Relaxed point defects in Al9Cu9Mg7Te25 (P1)

Each is one defect in a periodic cell, named by the atoms that it adds and removes. Nearby atoms may have rearranged, and its site needn't be the most stable one. Unless it was free, the lattice is the bulk crystal's, which may come from another functional.

One interstitial H atom (Al9Cu9HMg7Te25), relaxed in r2SCAN with the lattice free:
51
Lattice="0.5268 15.5362 0.061 0.6748 -14.3679 5.8846 16.2977 15.4578 0.046" pbc="T T T"
Te 3.104 3.954 0.215
Al 4.1 10.697 0.316
Te 7.129 14.747 0.581
Cu 8.418 21.143 0.604
Te 10.969 9.626 0.751
Te 14.926 20.354 1.111
Te 2.503 -0.108 1.212
Al 16.265 26.828 1.154
Mg 3.552 6.462 1.316
Te 14.433 16.107 1.444
Te 6.469 10.65 1.464
Cu 7.853 17.059 1.566
Te 10.762 21.081 1.703
Mg 11.505 12.125 1.855
Cu 3.165 2.224 2.13
Al 15.563 22.725 2.059
Te 2.365 11.307 2.233
Te 6.113 6.209 2.359
Cu 7.106 12.959 2.448
Te 10.236 16.979 2.571
Al 10.911 7.867 2.716
Te 14.048 12.025 2.973
Cu 2.473 -1.901 3.086
Te 5.488 2.127 3.249
Te 1.639 7.26 3.17
Mg 14.942 18.298 3.16
Mg 6.619 8.709 3.443
Al 10.196 3.769 3.648
Te 9.448 12.929 3.551
Te 1.369 2.824 3.88
Te 13.298 7.87 3.897
Mg 14.485 14.739 3.888
Cu 1.757 -5.962 4.108
Te 4.82 -1.936 4.185
Al 6.092 4.474 4.341
H 14.936 16.645 4.358
Al 9.491 -0.236 4.503
Te 9.149 8.527 4.568
Cu 13.922 10.211 4.834
Te 12.497 3.861 4.864
Te 17.057 14.171 4.989
Mg 1.192 -10.256 5.06
Te 4.134 -6.005 5.176
Al 5.446 0.408 5.27
Cu 13.389 1.546 5.423
Mg 9.106 -4.47 5.529
Te 8.45 4.454 5.538
Te 11.832 -0.475 5.64
Cu 13.277 6.133 5.837
Al 1.376 1.128 5.885
Te 16.279 10.125 5.943
